Relaxed structures: Pnma Sr2Ge(100) on P3221 SiO2(10-10)

1 cell of Sr2Ge(100) on 2 of SiO2(10-10), with [010] along [0001]; the film is strained by +4.7% and +1.9% in the plane and −2.1% along its normal. The learned potential PET-MAD placed the film on the substrate, for up to three pairs of terminations. DFT then relaxed up to 6 Å on each side of the interface, with the rest of the substrate held and the rest of the film rigid, and the same atoms of each slab alone.

The interface (12 Ge, 60 O, 30 Si and 24 Sr atoms), relaxed in r2SCAN+rVV10:
126
Lattice="0 5.3827 0 -9.748 0 0 0 0 60.48" pbc="T T F"
O -5.275 4.505 7.938
O -0.401 4.505 7.938
Si -4.905 3.753 9.19
Si -0.031 3.753 9.19
O -5.613 2.419 9.732
O -0.739 2.419 9.732
O -8.673 4.196 10.285
O -3.799 4.196 10.285
O -7.62 1.178 10.876
O -2.746 1.178 10.876
Si -6.153 1.794 11.121
Si -1.279 1.794 11.121
Si -8.588 5.38 11.397
Si -3.714 5.38 11.397
O -5.193 0.599 11.628
O -0.319 0.599 11.628
O -6.186 2.972 12.224
O -1.312 2.972 12.224
O -8.052 4.76 12.781
O -3.178 4.76 12.781
Si -7.129 3.579 13.384
Si -2.255 3.579 13.384
O -8.072 2.396 13.948
O -3.198 2.396 13.948
O -6.204 4.193 14.549
O -1.33 4.193 14.549
O -5.219 1.19 15.117
O -0.345 1.19 15.117
Si -8.616 1.794 15.343
Si -3.742 1.794 15.343
Si -6.179 0 15.643
Si -1.305 0 15.643
O -7.656 0.604 15.869
O -2.782 0.604 15.869
O -8.641 2.984 16.437
O -3.767 2.984 16.437
O -5.636 4.779 17.035
O -0.762 4.779 17.035
Si -9.575 3.588 17.603
Si -4.701 3.588 17.603
O -5.636 2.398 18.172
O -0.762 2.398 18.172
O -8.641 4.193 18.77
O -3.767 4.193 18.77
O -7.656 1.19 19.338
O -2.782 1.19 19.338
Si -6.179 1.794 19.564
Si -1.305 1.794 19.564
Si -8.616 0 19.864
Si -3.742 0 19.864
O -5.219 0.604 20.09
O -0.345 0.604 20.09
O -6.204 2.984 20.658
O -1.33 2.984 20.658
O -8.073 4.779 21.256
O -3.199 4.779 21.256
Si -7.138 3.588 21.824
Si -2.264 3.588 21.824
O -8.073 2.398 22.393
O -3.199 2.398 22.393
O -6.204 4.193 22.991
O -1.33 4.193 22.991
O -5.219 1.19 23.559
O -0.345 1.19 23.559
Si -8.616 1.794 23.785
Si -3.742 1.794 23.785
Si -6.182 0.007 24.077
Si -1.301 0.002 24.086
O -7.664 0.596 24.293
O -2.778 0.604 24.307
O -8.666 2.959 24.921
O -3.806 2.981 24.872
O -5.646 4.789 25.472
O -0.728 4.801 25.485
Si -4.85 3.486 25.993
Si -9.665 3.526 26.055
O -5.913 2.316 26.342
O -0.96 2.365 26.476
O -3.984 3.88 27.309
O -8.86 3.945 27.424
O -2.974 1.032 27.498
O -7.892 1.018 27.561
Si -6.404 1.673 27.754
Si -1.561 1.747 27.841
O -5.363 0.522 28.211
Si -3.87 5.226 28.282
O -0.531 0.563 28.395
Si -8.738 5.27 28.416
O -6.439 2.727 28.949
O -1.662 2.769 29.081
Sr -8.746 2.518 29.727
Sr -4.193 2.558 29.785
Sr -1.694 4.901 30.515
Ge -8.174 5.148 30.889
Ge -2.789 1.883 32.628
Sr -6.358 1.617 32.872
Sr -9.736 4.398 33.506
Sr -3.732 4.484 34.215
Ge -1.953 1.767 35.188
Ge -6.825 4.458 35.178
Sr -8.558 1.761 35.947
Sr -4.614 1.772 37.041
Sr -1.183 4.45 37.302
Sr -6.989 4.463 38.391
Ge -8.714 1.763 39.156
Ge -3.841 4.46 39.153
Sr -2.113 1.773 39.919
Sr -6.056 1.761 41.009
Sr -9.488 4.462 41.27
Sr -3.68 4.452 42.364
Ge -1.953 1.767 43.13
Ge -6.825 4.458 43.121
Sr -8.558 1.761 43.889
Sr -4.614 1.772 44.983
Sr -1.183 4.45 45.245
Sr -6.989 4.463 46.333
Ge -8.714 1.763 47.098
Ge -3.841 4.46 47.095
Sr -2.122 1.764 47.792
Sr -6.055 1.769 48.966
Sr -9.481 4.454 49.254
Sr -3.498 4.46 50.282
Ge -2.046 1.77 50.942
Ge -6.735 4.463 51.32
Sr -8.893 1.767 51.966
Sr -4.849 1.764 52.589

The strained slab of Pnma Sr2Ge(100) alone (12 Ge and 24 Sr atoms), relaxed in r2SCAN+rVV10:
36
Lattice="0 5.3827 0 -9.748 0 0 0 0 36" pbc="T T F"
Sr -0.873 4.278 6.535
Sr -6.602 4.265 7.132
Ge -8.768 1.584 7.84
Ge -3.683 4.277 8.199
Sr -2.249 1.585 8.828
Sr -6.042 1.576 9.848
Sr -9.455 4.271 10.163
Sr -3.649 4.274 11.33
Ge -1.922 1.582 12.048
Ge -6.795 4.273 12.038
Sr -8.527 1.576 12.807
Sr -4.584 1.587 13.901
Sr -1.153 4.264 14.162
Sr -6.959 4.278 15.251
Ge -8.683 1.578 16.015
Ge -3.811 4.275 16.013
Sr -2.083 1.588 16.779
Sr -6.025 1.575 17.869
Sr -9.458 4.277 18.13
Sr -3.65 4.267 19.224
Ge -1.922 1.582 19.99
Ge -6.795 4.273 19.98
Sr -8.527 1.576 20.749
Sr -4.584 1.587 21.843
Sr -1.153 4.264 22.104
Sr -6.959 4.278 23.193
Ge -8.683 1.578 23.957
Ge -3.811 4.275 23.955
Sr -2.092 1.579 24.652
Sr -6.024 1.584 25.826
Sr -9.451 4.269 26.114
Sr -3.468 4.275 27.142
Ge -2.016 1.584 27.802
Ge -6.705 4.278 28.18
Sr -8.863 1.581 28.826
Sr -4.819 1.579 29.449

The interface (12 Ge, 60 O, 30 Si and 24 Sr atoms), relaxed in r2SCAN+rVV10:
126
Lattice="0 5.3827 0 -9.748 0 0 0 0 57.6" pbc="T T F"
O -8.764 3.945 6.944
O -3.89 3.945 6.944
O -6.995 0.761 7.182
O -2.122 0.761 7.182
Si -8.28 5.165 7.733
Si -3.406 5.165 7.733
O -9.342 1.032 8.039
O -4.468 1.032 8.039
Si -5.91 1.584 7.951
Si -1.036 1.584 7.951
O -6.19 2.802 8.895
O -1.316 2.802 8.895
O -7.778 4.863 9.297
O -2.904 4.863 9.297
Si -7.112 3.586 9.993
Si -2.238 3.586 9.993
O -8.122 2.469 10.568
O -3.248 2.469 10.568
O -6.176 4.16 11.179
O -1.302 4.16 11.179
O -5.216 1.18 11.702
O -0.342 1.18 11.702
Si -8.619 1.802 11.947
Si -3.745 1.802 11.947
Si -6.179 0 12.248
Si -1.305 0 12.248
O -7.656 0.604 12.474
O -2.782 0.604 12.474
O -8.641 2.984 13.042
O -3.767 2.984 13.042
O -5.636 4.779 13.64
O -0.762 4.779 13.64
Si -9.575 3.588 14.208
Si -4.701 3.588 14.208
O -5.636 2.398 14.777
O -0.762 2.398 14.777
O -8.641 4.193 15.375
O -3.767 4.193 15.375
O -7.656 1.19 15.943
O -2.782 1.19 15.943
Si -6.179 1.794 16.169
Si -1.305 1.794 16.169
Si -8.616 0 16.469
Si -3.742 0 16.469
O -5.219 0.604 16.695
O -0.345 0.604 16.695
O -6.204 2.984 17.263
O -1.33 2.984 17.263
O -8.073 4.779 17.861
O -3.199 4.779 17.861
Si -7.138 3.588 18.429
Si -2.264 3.588 18.429
O -8.073 2.398 18.998
O -3.199 2.398 18.998
O -6.204 4.193 19.596
O -1.33 4.193 19.596
O -5.219 1.19 20.164
O -0.345 1.19 20.164
Si -8.616 1.794 20.39
Si -3.742 1.794 20.39
Si -6.179 0 20.69
Si -1.305 0 20.69
O -7.656 0.604 20.916
O -2.782 0.604 20.916
O -8.641 2.984 21.484
O -3.767 2.984 21.484
O -5.572 4.83 22.076
O -0.758 4.777 22.072
Si -9.442 3.723 22.674
Si -4.512 3.766 22.675
O -8.346 4.529 23.518
O -5.328 2.768 23.622
O -3.387 4.49 23.57
O -0.456 2.72 23.661
O -7.312 1.354 24.339
O -2.393 1.318 24.523
Si -8.226 0.108 24.782
Si -5.882 1.896 24.836
Si -3.355 0.077 24.851
Si -0.992 1.979 24.99
O -4.858 0.662 25.135
O -9.673 0.735 25.277
O -7.588 4.718 26.041
O -2.965 4.768 26.237
O -6.01 2.628 26.266
O -1.204 2.894 26.29
Si -7.073 3.529 27.23
Si -2.153 3.804 27.413
O -8.426 2.705 27.516
Sr -9.023 0.486 27.729
Sr -4.452 0.873 27.792
O -3.294 2.863 28.023
Ge -6.411 4.39 29.262
Ge -1.651 5.234 29.363
Sr -9.211 3.064 29.998
Sr -3.722 3.247 30.52
Sr -6.939 0.495 31.696
Sr -1.192 0.322 32.389
Ge -4.178 0.374 33.255
Ge -9.054 3.066 33.265
Sr -5.911 3.06 34.024
Sr -1.967 3.071 35.118
Sr -8.285 0.366 35.379
Sr -4.342 0.379 36.468
Ge -1.194 0.376 37.23
Ge -6.067 3.062 37.232
Sr -9.214 3.072 37.996
Sr -3.409 3.059 39.086
Sr -6.841 0.378 39.347
Sr -1.033 0.368 40.441
Ge -4.178 0.374 41.197
Ge -9.054 3.066 41.207
Sr -5.911 3.06 41.966
Sr -1.967 3.071 43.06
Sr -8.285 0.366 43.321
Sr -4.342 0.379 44.41
Ge -1.194 0.376 45.172
Ge -6.067 3.062 45.175
Sr -9.223 3.063 45.869
Sr -3.408 3.068 47.043
Sr -6.834 0.37 47.331
Sr -0.851 0.376 48.359
Ge -9.147 3.069 49.019
Ge -4.088 0.379 49.397
Sr -6.246 3.065 50.043
Sr -2.202 3.063 50.666
